Relaxed point defects in SrCa3Se4 (R-3m)

Each is one defect in a periodic cell, named by the atoms that it adds and removes. Nearby atoms may have rearranged, and its site needn't be the most stable one. Unless it was free, the lattice is the bulk crystal's, which may come from another functional.

Se in place of one Ca atom (Ca20Se29Sr7, charge -1, atomic moments summing to 0.6 μB), relaxed in r2SCAN+rVV10:
56
Lattice="-10.5908 -3.6688 0 -8.4727 7.3375 0 -2.1182 -1.2229 -13.8471" pbc="T T T"
Sr -6.326 -1.204 -13.828
Sr -12.716 2.452 -13.824
Sr -8.455 2.459 -13.841
Se -12.714 -2.475 -12.021
Se -8.453 -2.438 -11.983
Se -14.829 1.234 -11.971
Se -10.597 1.242 -11.995
Se -6.341 1.236 -11.982
Se -19.016 1.251 -12.028
Se -12.7 4.893 -11.964
Ca -12.72 -0.126 -10.372
Ca -10.578 -3.654 -10.29
Ca -16.935 0.001 -10.299
Ca -8.516 0.042 -10.322
Ca -10.477 3.787 -10.318
Ca -4.226 -0.04 -10.239
Ca -14.812 3.694 -10.198
Se -12.439 2.285 -8.856
Se -6.466 -1.096 -8.678
Se -10.534 6.16 -8.658
Se -14.822 -1.209 -8.616
Se -10.592 -1.207 -8.605
Se -16.975 2.425 -8.614
Se -8.432 2.466 -8.613
Se -13.563 3.78 -7.266
Ca -12.734 -2.488 -6.922
Ca -8.45 -2.444 -6.938
Ca -14.887 1.213 -6.908
Ca -6.318 1.207 -6.895
Ca -10.518 1.254 -6.878
Ca -8.55 4.902 -6.918
Se -12.702 0.049 -5.26
Se -10.594 -3.647 -5.228
Se -8.451 -0.014 -5.217
Se -4.237 0.09 -5.19
Se -10.502 3.625 -5.174
Se -6.365 3.686 -5.22
Se -14.968 3.701 -5.007
Ca -10.592 -1.209 -3.551
Ca -12.661 2.492 -3.579
Ca -10.633 6.105 -3.623
Ca -6.297 -1.139 -3.54
Ca -17.034 2.411 -3.491
Ca -8.463 2.441 -3.528
Ca -4.217 2.473 -3.549
Se -8.473 -2.428 -1.858
Se -14.819 1.248 -1.863
Se -2.101 1.231 -1.863
Se -10.592 1.224 -1.837
Se -6.338 1.25 -1.823
Se -12.687 4.916 -1.85
Se -8.498 4.885 -1.826
Sr -12.722 0.006 -0.01
Sr -8.458 0.005 -0.002
Sr -0.002 -0.002 -0.017
Sr -14.804 3.697 -0.019

Se in place of one Ca atom (Ca20Se29Sr7, charge -3, atomic moments summing to 0.6 μB), relaxed in r2SCAN+rVV10:
56
Lattice="-10.5908 -3.6688 0 -8.4727 7.3375 0 -2.1182 -1.2229 -13.8471" pbc="T T T"
Se -12.731 -2.447 -12.039
Se -8.467 -2.448 -12.012
Se -19.075 1.21 -12.028
Se -14.856 1.233 -12.007
Se -10.602 1.216 -12.017
Se -6.343 1.226 -12.015
Se -12.715 4.877 -12.001
Ca -10.592 -3.675 -10.344
Ca -16.963 0.001 -10.328
Ca -12.733 -0.023 -10.32
Ca -8.489 -0.011 -10.324
Ca -4.257 -0.054 -10.243
Ca -14.792 3.685 -10.215
Ca -10.656 3.688 -10.248
Se -10.618 -1.269 -8.655
Se -14.869 -1.227 -8.669
Se -6.449 -1.181 -8.672
Se -12.717 2.336 -8.677
Se -16.972 2.413 -8.657
Se -8.496 2.454 -8.692
Se -10.522 6.169 -8.749
Ca -8.465 -2.49 -6.955
Ca -10.597 1.152 -6.994
Ca -6.42 1.244 -6.956
Ca -12.81 -2.524 -6.936
Ca -14.841 1.23 -6.938
Ca -8.601 4.893 -6.924
Se -12.251 5.033 -5.682
Se -10.679 -3.66 -5.257
Se -8.431 -0.119 -5.256
Se -12.69 0.036 -5.261
Se -6.392 3.708 -5.255
Se -4.382 0.532 -5.168
Se -10.137 3.238 -5.195
Se -15.169 3.475 -5.203
Ca -12.663 2.686 -3.853
Ca -6.132 -1.353 -3.839
Ca -10.686 6.087 -3.663
Ca -10.585 -1.208 -3.588
Ca -8.293 2.297 -3.47
Ca -17.077 2.404 -3.529
Ca -4.228 2.652 -3.487
Se -8.477 -2.436 -1.889
Se -10.592 1.218 -1.876
Se -2.112 1.239 -1.876
Se -6.271 1.176 -1.808
Se -14.83 1.317 -1.839
Se -12.703 4.891 -1.806
Se -8.52 4.854 -1.84
Sr -12.712 0.027 -0.043
Sr -8.467 -0.011 -0.043
Sr -4.205 -0.011 -0.003
Sr -10.613 3.642 -0.017
Sr -14.841 3.704 -0.025
Sr -6.353 3.664 -0.015
Sr -8.479 7.332 -0.035

Sr in place of one Se atom (Ca21Se27Sr8, charge +2), loosely relaxed in r2SCAN+rVV10:
56
Lattice="-10.5908 -3.6688 0 -8.4727 7.3375 0 -2.1182 -1.2229 -13.8471" pbc="T T T"
Se -8.499 -2.463 -12.03
Se -12.752 -2.435 -12.022
Se -19.081 1.23 -12.002
Se -14.821 1.225 -12.008
Se -10.582 1.239 -12.02
Se -6.361 1.227 -12.013
Sr -12.663 4.891 -10.851
Ca -10.683 -3.651 -10.355
Ca -8.443 -0.079 -10.355
Ca -16.946 0.014 -10.328
Ca -12.661 0.066 -10.349
Ca -4.257 0.579 -10.187
Ca -15.322 3.404 -10.208
Ca -10.081 3.367 -10.171
Se -6.254 -1.29 -8.787
Se -12.691 2.564 -8.78
Se -10.685 6.073 -8.763
Se -10.591 -1.217 -8.652
Se -14.795 -0.995 -8.51
Se -8.281 2.296 -8.504
Se -17.148 2.378 -8.52
Ca -12.678 -2.418 -6.916
Ca -8.509 -2.429 -6.918
Ca -10.585 1.188 -6.915
Ca -12.707 4.897 -6.908
Ca -6.268 1.203 -6.828
Ca -14.847 1.31 -6.84
Ca -8.527 4.843 -6.841
Se -10.609 -3.675 -5.272
Se -12.709 0.026 -5.276
Se -8.457 -0.009 -5.274
Se -4.19 -0.005 -5.264
Se -10.622 3.64 -5.27
Se -14.84 3.717 -5.273
Se -6.354 3.674 -5.237
Ca -10.593 -1.222 -3.585
Ca -6.35 -1.208 -3.57
Ca -12.727 2.444 -3.569
Ca -8.475 2.438 -3.577
Ca -16.949 2.455 -3.574
Ca -4.233 2.464 -3.57
Ca -10.589 6.11 -3.562
Se -8.463 -2.431 -1.908
Se -14.838 1.232 -1.904
Se -10.598 1.211 -1.912
Se -6.366 1.234 -1.899
Se -2.126 1.239 -1.926
Se -12.722 4.885 -1.929
Se -8.466 4.887 -1.929
Sr -10.591 -3.658 -0.142
Sr -12.729 -0.002 -0.077
Sr -8.488 0.004 -0.059
Sr -4.244 -0.004 -0.121
Sr -14.82 3.667 -0.07
Sr -10.595 3.664 -0.13
Sr -6.365 3.69 -0.071

Sr in place of one Se atom (Ca21Se27Sr8, charge +4), loosely relaxed in r2SCAN+rVV10:
56
Lattice="-10.5908 -3.6688 0 -8.4727 7.3375 0 -2.1182 -1.2229 -13.8471" pbc="T T T"
Se -8.211 -2.352 -12.125
Se -10.637 0.954 -12.121
Se -6.576 1.407 -12.124
Se -14.829 1.221 -11.947
Se -12.725 -2.62 -11.78
Se -19.215 1.327 -11.758
Se -12.558 4.971 -11.759
Ca -10.056 -3.367 -10.505
Ca -4.773 0.309 -10.512
Ca -10.593 3.062 -10.502
Ca -12.768 -0.076 -10.286
Ca -8.477 -0.001 -10.314
Ca -16.981 0.087 -10.281
Ca -14.738 3.652 -10.28
Sr -10.593 6.138 -9.756
Se -14.815 -1.299 -8.592
Se -10.629 -1.29 -8.62
Se -6.287 -1.221 -8.615
Se -17.005 2.469 -8.591
Se -12.652 2.487 -8.59
Se -8.507 2.497 -8.614
Ca -8.501 -2.438 -6.876
Ca -14.826 1.221 -6.883
Ca -10.566 1.242 -6.871
Ca -6.348 1.187 -6.877
Ca -12.71 -2.193 -6.709
Ca -12.923 4.761 -6.71
Ca -8.26 4.768 -6.718
Se -10.648 -3.698 -5.319
Se -4.188 -0.029 -5.316
Se -10.587 3.73 -5.311
Se -8.466 -0.004 -5.245
Se -12.697 0.104 -5.172
Se -14.92 3.619 -5.173
Se -6.277 3.603 -5.181
Ca -10.608 6.129 -3.566
Ca -10.548 -1.21 -3.542
Ca -6.36 -1.223 -3.54
Ca -16.98 2.403 -3.509
Ca -8.494 2.42 -3.537
Ca -4.201 2.448 -3.5
Ca -12.71 2.479 -3.485
Se -8.465 -2.518 -1.881
Se -10.586 1.222 -1.854
Se -6.349 1.214 -1.905
Se -2.047 1.264 -1.889
Se -12.708 4.918 -1.856
Se -8.558 4.902 -1.891
Se -14.838 1.225 -1.837
Sr -6.474 3.692 -0.152
Sr -8.448 -0.103 -0.144
Sr -4.152 0.085 -0.145
Sr -8.475 7.325 -0.072
Sr -12.699 0.035 -0.031
Sr -14.8 3.647 -0.031
Sr -10.63 3.658 -0.028

Sr in place of one Se atom (Ca21Se27Sr8, charge +3, atomic moments summing to 0.2 μB), loosely relaxed in r2SCAN+rVV10:
56
Lattice="-10.5908 -3.6688 0 -8.4727 7.3375 0 -2.1182 -1.2229 -13.8471" pbc="T T T"
Se -12.765 -2.464 -12.032
Se -8.443 -2.469 -12.031
Se -19.122 1.218 -12.01
Se -6.329 1.191 -12.013
Se -14.809 1.272 -12.011
Se -10.596 1.281 -12.026
Sr -12.692 4.888 -10.789
Ca -10.684 -3.651 -10.357
Ca -8.439 -0.078 -10.359
Ca -12.659 0.073 -10.352
Ca -16.948 0.007 -10.328
Ca -4.241 0.613 -10.155
Ca -15.356 3.378 -10.161
Ca -10.061 3.36 -10.142
Se -6.233 -1.305 -8.827
Se -12.692 2.588 -8.811
Se -10.714 6.059 -8.808
Se -10.592 -1.216 -8.669
Se -14.795 -0.968 -8.503
Se -8.267 2.283 -8.502
Se -17.185 2.363 -8.509
Ca -12.673 -2.401 -6.909
Ca -8.527 -2.433 -6.909
Ca -10.574 1.175 -6.905
Ca -12.708 4.897 -6.882
Ca -6.262 1.214 -6.812
Ca -14.859 1.314 -6.819
Ca -8.529 4.826 -6.816
Se -10.616 -3.68 -5.273
Se -12.71 0.029 -5.274
Se -8.449 -0.014 -5.278
Se -4.182 -0.004 -5.268
Se -10.628 3.633 -5.268
Se -14.844 3.725 -5.273
Se -6.355 3.674 -5.222
Ca -10.591 -1.223 -3.594
Ca -6.348 -1.204 -3.576
Ca -12.731 2.445 -3.572
Ca -8.478 2.432 -3.579
Ca -16.949 2.458 -3.573
Ca -4.227 2.466 -3.568
Ca -10.587 6.108 -3.565
Se -8.461 -2.425 -1.912
Se -14.834 1.235 -1.907
Se -10.596 1.202 -1.916
Se -6.37 1.236 -1.909
Se -2.12 1.232 -1.915
Se -12.715 4.891 -1.911
Se -8.469 4.89 -1.914
Sr -10.568 -3.647 -0.169
Sr -4.271 0.021 -0.165
Sr -10.591 3.632 -0.17
Sr -12.731 0.006 -0.086
Sr -8.476 0.008 -0.061
Sr -14.829 3.662 -0.082
Sr -6.349 3.679 -0.083

Sr in place of one Se atom (Ca21Se27Sr8, charge +1, atomic moments summing to 0.3 μB), loosely relaxed in r2SCAN+rVV10:
56
Lattice="-10.5908 -3.6688 0 -8.4727 7.3375 0 -2.1182 -1.2229 -13.8471" pbc="T T T"
Se -8.506 -2.476 -12.026
Se -12.717 -2.404 -12.025
Se -10.536 1.128 -12.026
Se -14.842 1.173 -12.013
Se -19.072 1.256 -12.002
Se -6.432 1.32 -12.022
Sr -12.576 4.97 -10.806
Ca -10.666 -3.646 -10.358
Ca -8.436 -0.068 -10.365
Ca -12.672 0.054 -10.365
Ca -16.962 0.018 -10.334
Ca -4.295 0.576 -10.275
Ca -10.128 3.349 -10.26
Ca -15.275 3.399 -10.268
Se -6.255 -1.292 -8.778
Se -12.694 2.557 -8.779
Se -10.66 6.087 -8.739
Se -10.596 -1.215 -8.649
Se -14.805 -1.018 -8.527
Se -8.316 2.322 -8.525
Se -17.12 2.397 -8.535
Ca -12.694 -2.419 -6.93
Ca -8.497 -2.428 -6.938
Ca -10.589 1.199 -6.934
Ca -6.283 1.197 -6.871
Ca -14.843 1.303 -6.87
Ca -8.526 4.849 -6.866
Ca -12.703 4.895 -6.904
Se -10.606 -3.667 -5.275
Se -12.709 0.028 -5.272
Se -8.457 -0.012 -5.274
Se -4.209 -0.004 -5.267
Se -10.613 3.639 -5.267
Se -14.838 3.709 -5.269
Se -6.356 3.67 -5.246
Ca -10.59 -1.218 -3.566
Ca -8.471 2.432 -3.559
Ca -16.955 2.453 -3.564
Ca -12.716 2.451 -3.554
Ca -4.239 2.456 -3.56
Ca -10.597 6.108 -3.57
Ca -6.35 -1.216 -3.545
Se -8.48 -2.453 -1.899
Se -14.834 1.23 -1.905
Se -10.598 1.221 -1.898
Se -6.355 1.227 -1.894
Se -2.127 1.223 -1.931
Se -12.707 4.89 -1.905
Se -8.486 4.897 -1.932
Sr -12.724 -0.018 -0.063
Sr -8.477 -0.015 -0.064
Sr -0.025 0.003 -0.07
Sr -14.825 3.667 -0.061
Sr -6.388 3.692 -0.061
Sr -4.236 0.018 -0.036
Sr -10.57 3.656 -0.035

Ca in place of one Se atom (Ca22Se27Sr7, charge +2), loosely relaxed in r2SCAN+rVV10:
56
Lattice="-10.5908 -3.6688 0 -8.4727 7.3375 0 -2.1182 -1.2229 -13.8471" pbc="T T T"
Se -8.518 -2.469 -12.038
Se -12.729 -2.395 -12.042
Se -19.037 1.23 -12.02
Se -14.834 1.201 -12.021
Se -10.56 1.209 -12.036
Se -6.368 1.248 -12.027
Ca -12.701 4.894 -10.581
Ca -10.687 -3.651 -10.365
Ca -8.44 -0.077 -10.369
Ca -12.656 0.069 -10.36
Ca -16.946 0.006 -10.325
Ca -4.242 0.573 -10.266
Ca -15.318 3.398 -10.274
Ca -10.096 3.382 -10.262
Se -6.245 -1.298 -8.801
Se -12.694 2.58 -8.8
Se -10.707 6.061 -8.795
Se -10.589 -1.215 -8.658
Se -14.792 -1.017 -8.53
Se -8.313 2.309 -8.532
Se -17.135 2.389 -8.538
Ca -12.683 -2.417 -6.925
Ca -8.517 -2.435 -6.917
Ca -10.576 1.191 -6.919
Ca -6.278 1.214 -6.85
Ca -14.854 1.299 -6.851
Ca -8.526 4.842 -6.861
Ca -12.704 4.895 -6.881
Se -10.618 -3.677 -5.277
Se -12.707 0.027 -5.279
Se -8.451 -0.009 -5.275
Se -4.199 -0.005 -5.266
Se -10.612 3.641 -5.269
Se -14.842 3.714 -5.272
Se -6.359 3.673 -5.238
Ca -10.594 -1.22 -3.573
Ca -6.355 -1.215 -3.55
Ca -8.47 2.438 -3.558
Ca -16.964 2.458 -3.568
Ca -12.718 2.452 -3.563
Ca -4.227 2.455 -3.566
Ca -10.586 6.111 -3.555
Se -8.492 -2.449 -1.895
Se -14.838 1.232 -1.92
Se -10.598 1.237 -1.9
Se -6.338 1.223 -1.894
Se -2.121 1.224 -1.902
Se -12.704 4.896 -1.902
Se -8.475 4.896 -1.901
Sr -12.727 0.008 -0.093
Sr -8.476 0.003 -0.085
Sr -4.224 -0.013 -0.052
Sr -0.025 -0.005 -0.053
Sr -14.827 3.668 -0.09
Sr -10.589 3.692 -0.054
Sr -6.353 3.678 -0.086

Ca in place of one Se atom (Ca22Se27Sr7, charge +4), loosely relaxed in r2SCAN+rVV10:
56
Lattice="-10.5908 -3.6688 0 -8.4727 7.3375 0 -2.1182 -1.2229 -13.8471" pbc="T T T"
Se -8.219 -2.36 -12.102
Se -10.633 0.965 -12.108
Se -6.553 1.397 -12.102
Se -14.826 1.221 -11.94
Se -12.728 -2.598 -11.788
Se -19.191 1.312 -11.785
Se -12.568 4.962 -11.78
Ca -10.04 -3.349 -10.428
Ca -4.785 0.324 -10.419
Ca -10.599 3.029 -10.422
Ca -12.77 -0.059 -10.264
Ca -8.47 0.002 -10.307
Ca -16.967 0.087 -10.261
Ca -14.743 3.646 -10.26
Ca -10.585 6.116 -10.245
Se -14.829 -1.259 -8.572
Se -10.615 -1.25 -8.599
Se -6.317 -1.225 -8.595
Se -16.981 2.47 -8.572
Se -12.672 2.466 -8.566
Se -8.487 2.483 -8.599
Ca -14.826 1.224 -6.856
Ca -6.355 1.198 -6.852
Ca -8.491 -2.431 -6.849
Ca -10.564 1.241 -6.848
Ca -12.71 -2.223 -6.73
Ca -12.892 4.784 -6.733
Ca -8.293 4.786 -6.732
Se -10.639 -3.691 -5.305
Se -4.193 -0.022 -5.302
Se -10.593 3.723 -5.292
Se -8.466 -0.002 -5.223
Se -12.696 0.089 -5.169
Se -14.894 3.633 -5.171
Se -6.296 3.621 -5.177
Ca -10.606 6.128 -3.569
Ca -10.558 -1.211 -3.541
Ca -6.346 -1.218 -3.535
Ca -16.969 2.412 -3.517
Ca -8.492 2.424 -3.537
Ca -12.708 2.477 -3.48
Ca -4.21 2.453 -3.508
Se -8.454 -2.503 -1.884
Se -6.347 1.22 -1.894
Se -2.067 1.264 -1.883
Se -8.545 4.892 -1.887
Se -14.843 1.228 -1.832
Se -10.581 1.215 -1.845
Se -12.695 4.925 -1.846
Sr -8.434 -0.1 -0.128
Sr -4.166 0.085 -0.122
Sr -19.059 3.662 -0.139
Sr -6.458 3.685 -0.13
Sr -12.713 0.041 -0.031
Sr -10.626 3.648 -0.024
Sr -14.79 3.66 -0.029

Ca in place of one Se atom (Ca22Se27Sr7, charge +3, atomic moments summing to 0.2 μB), loosely relaxed in r2SCAN+rVV10:
56
Lattice="-10.5908 -3.6688 0 -8.4727 7.3375 0 -2.1182 -1.2229 -13.8471" pbc="T T T"
Se -12.74 -2.427 -12.051
Se -8.474 -2.467 -12.046
Se -19.078 1.226 -12.025
Se -14.82 1.237 -12.023
Se -10.574 1.243 -12.045
Se -6.351 1.217 -12.026
Ca -12.709 4.893 -10.452
Ca -10.679 -3.646 -10.369
Ca -8.446 -0.078 -10.369
Ca -12.654 0.068 -10.363
Ca -16.947 0.005 -10.329
Ca -4.235 0.612 -10.237
Ca -15.354 3.375 -10.234
Ca -10.069 3.365 -10.232
Se -6.234 -1.303 -8.826
Se -12.695 2.592 -8.82
Se -10.72 6.055 -8.821
Se -10.593 -1.216 -8.669
Se -14.794 -0.991 -8.521
Se -8.294 2.297 -8.525
Se -17.168 2.374 -8.527
Ca -12.68 -2.395 -6.914
Ca -8.528 -2.439 -6.913
Ca -10.566 1.178 -6.91
Ca -6.271 1.221 -6.831
Ca -14.865 1.305 -6.833
Ca -8.522 4.825 -6.834
Ca -12.71 4.896 -6.837
Se -10.622 -3.681 -5.28
Se -12.71 0.033 -5.278
Se -8.447 -0.014 -5.277
Se -4.188 0.002 -5.267
Se -10.618 3.635 -5.267
Se -14.849 3.717 -5.268
Se -6.356 3.673 -5.228
Ca -10.594 -1.223 -3.589
Ca -6.349 -1.209 -3.565
Ca -12.724 2.449 -3.568
Ca -8.472 2.435 -3.568
Ca -16.963 2.455 -3.57
Ca -4.223 2.461 -3.566
Ca -10.584 6.11 -3.559
Se -8.477 -2.438 -1.911
Se -14.834 1.236 -1.925
Se -10.595 1.219 -1.914
Se -6.351 1.228 -1.908
Se -2.117 1.216 -1.894
Se -12.698 4.899 -1.889
Se -8.484 4.898 -1.888
Sr -10.569 -3.649 -0.112
Sr -12.733 0.01 -0.1
Sr -8.472 0.006 -0.086
Sr -4.268 0.021 -0.115
Sr -10.589 3.634 -0.115
Sr -14.829 3.659 -0.097
Sr -6.343 3.68 -0.098

Ca in place of one Se atom (Ca22Se27Sr7, charge +1, atomic moments summing to 0.3 μB), relaxed in r2SCAN+rVV10:
56
Lattice="-10.5908 -3.6688 0 -8.4727 7.3375 0 -2.1182 -1.2229 -13.8471" pbc="T T T"
Sr -6.34 -1.218 -13.828
Sr -2.174 -1.236 -13.811
Sr -12.687 2.453 -13.822
Se -8.53 -2.476 -12.035
Se -12.686 -2.349 -12.041
Se -10.515 1.127 -12.036
Se -14.853 1.151 -12.02
Se -19.02 1.253 -12.014
Se -6.422 1.315 -12.026
Ca -12.683 4.928 -10.641
Ca -10.672 -3.646 -10.366
Ca -8.433 -0.077 -10.366
Ca -12.658 0.069 -10.366
Ca -16.96 0.011 -10.326
Ca -4.252 0.57 -10.337
Ca -15.288 3.388 -10.315
Ca -10.133 3.375 -10.323
Se -6.242 -1.295 -8.795
Se -12.695 2.575 -8.796
Se -10.694 6.072 -8.789
Se -10.593 -1.216 -8.644
Se -14.802 -1.029 -8.542
Se -8.335 2.324 -8.541
Se -17.119 2.398 -8.539
Ca -12.701 -2.422 -6.938
Ca -8.494 -2.43 -6.936
Ca -10.584 1.202 -6.933
Ca -6.283 1.202 -6.883
Ca -14.846 1.3 -6.874
Ca -8.531 4.847 -6.882
Ca -12.704 4.894 -6.895
Se -10.615 -3.669 -5.284
Se -12.708 0.027 -5.277
Se -8.451 -0.007 -5.271
Se -4.211 -0.008 -5.267
Se -10.607 3.644 -5.266
Se -14.838 3.707 -5.264
Se -6.361 3.669 -5.248
Ca -10.592 -1.218 -3.559
Ca -4.23 2.449 -3.561
Ca -16.972 2.453 -3.559
Ca -12.708 2.458 -3.55
Ca -10.592 6.11 -3.558
Ca -6.353 -1.221 -3.532
Ca -8.467 2.44 -3.545
Se -8.504 -2.466 -1.89
Se -14.832 1.231 -1.925
Se -10.595 1.243 -1.895
Se -6.329 1.221 -1.895
Se -2.121 1.21 -1.904
Se -12.691 4.899 -1.883
Se -8.499 4.907 -1.899
Sr -12.719 -0.008 -0.085
Sr -8.465 -0.009 -0.091
Sr -14.829 3.669 -0.081
Sr -6.375 3.692 -0.081

One Ca vacancy (Ca47Se64Sr16, charge -2), relaxed in r2SCAN+rVV10:
127
Lattice="-16.9453 0 0 -8.4727 -14.6751 0 -8.4727 4.8917 13.8471" pbc="T T T"
Sr -10.595 -10.999 0
Sr -6.351 -10.999 0
Sr -12.709 -7.337 0
Sr -8.473 -7.338 0.015
Sr -4.236 -7.337 0
Sr -14.823 -3.675 0
Sr -10.591 -3.668 0.015
Sr -6.354 -3.668 0.015
Sr -2.122 -3.675 0
Sr -12.701 0 0
Sr -8.473 0 0
Sr -4.244 0 0
Sr 0 0 0
Se -25.418 -12.234 1.858
Se -21.18 -12.228 1.863
Se -16.945 -12.224 1.864
Se -12.711 -12.228 1.863
Se -23.291 -8.558 1.858
Se -19.059 -8.563 1.863
Se -14.832 -8.563 1.864
Se -10.6 -8.558 1.858
Se -21.179 -4.9 1.858
Se -16.945 -4.893 1.862
Se -12.711 -4.901 1.858
Se -8.473 -4.892 1.857
Se -19.059 -1.22 1.858
Se -14.831 -1.22 1.858
Se -10.584 -1.216 1.858
Se -6.361 -1.216 1.858
Ca -25.418 -9.777 3.548
Ca -21.191 -9.777 3.547
Ca -16.945 -9.783 3.544
Ca -12.7 -9.777 3.547
Ca -19.073 -6.109 3.547
Ca -14.817 -6.109 3.547
Ca -21.187 -2.449 3.548
Ca -16.945 -2.449 3.547
Ca -12.704 -2.449 3.548
Ca -19.067 1.225 3.548
Ca -14.824 1.225 3.547
Ca -10.591 1.212 3.547
Ca -6.355 1.212 3.547
Ca -23.347 -6.087 3.623
Ca -10.544 -6.087 3.624
Ca -8.473 -2.5 3.624
Se -27.544 -11.015 5.237
Se -23.291 -11.015 5.237
Se -19.06 -11.004 5.231
Se -14.83 -11.004 5.231
Se -25.418 -7.424 5.186
Se -21.169 -7.345 5.229
Se -16.945 -7.341 5.231
Se -12.722 -7.345 5.229
Se -19.051 -3.671 5.237
Se -14.839 -3.671 5.237
Se -23.225 -3.625 5.186
Se -10.666 -3.625 5.186
Se -21.178 0.012 5.237
Se -16.945 0.001 5.233
Se -12.713 0.012 5.237
Se -8.473 0.015 5.229
Ca -25.418 -12.219 6.918
Ca -19.072 -8.555 6.928
Ca -14.819 -8.555 6.928
Ca -23.338 -8.493 6.923
Ca -10.552 -8.493 6.923
Ca -21.258 -4.891 6.923
Ca -16.945 -4.891 6.923
Ca -12.632 -4.891 6.924
Ca -10.552 -1.29 6.923
Ca -6.393 -1.29 6.923
Ca -19.072 -1.227 6.918
Ca -14.819 -1.227 6.918
Ca -12.709 2.446 6.923
Ca -8.473 2.436 6.929
Ca -4.236 2.446 6.923
Se -25.418 -9.797 8.618
Se -21.177 -9.795 8.61
Se -16.945 -9.783 8.614
Se -12.713 -9.795 8.61
Se -19.051 -6.112 8.61
Se -14.839 -6.112 8.61
Se -21.169 -2.438 8.618
Se -16.945 -2.442 8.616
Se -12.722 -2.438 8.618
Se -19.06 1.222 8.616
Se -14.83 1.221 8.616
Se -10.599 1.232 8.61
Se -6.346 1.233 8.61
Se -23.225 -6.158 8.661
Se -10.666 -6.158 8.661
Se -8.473 -2.359 8.661
Ca -25.418 -7.283 10.223
Ca -23.347 -3.695 10.223
Ca -10.544 -3.695 10.223
Ca -27.536 -10.994 10.3
Ca -23.3 -10.994 10.3
Ca -19.067 -11.008 10.299
Ca -14.824 -11.008 10.299
Ca -21.187 -7.334 10.298
Ca -16.945 -7.333 10.299
Ca -12.704 -7.334 10.298
Ca -19.073 -3.674 10.3
Ca -14.818 -3.674 10.3
Ca -21.191 -0.005 10.3
Ca -16.945 0.001 10.303
Ca -12.7 -0.005 10.3
Ca -8.473 -0.006 10.299
Se -27.529 -8.566 11.989
Se -23.306 -8.566 11.989
Se -19.059 -8.562 11.988
Se -14.831 -8.562 11.988
Se -25.418 -4.891 11.989
Se -21.179 -4.882 11.989
Se -16.945 -4.889 11.984
Se -12.711 -4.882 11.989
Se -23.291 -1.225 11.989
Se -19.059 -1.22 11.983
Se -14.832 -1.22 11.983
Se -10.6 -1.225 11.989
Se -21.18 2.445 11.984
Se -16.945 2.441 11.983
Se -12.711 2.445 11.984
Se -8.472 2.451 11.988
Sr -27.537 -6.115 13.831
Sr -23.299 -6.115 13.831
Sr -25.418 -2.445 13.831
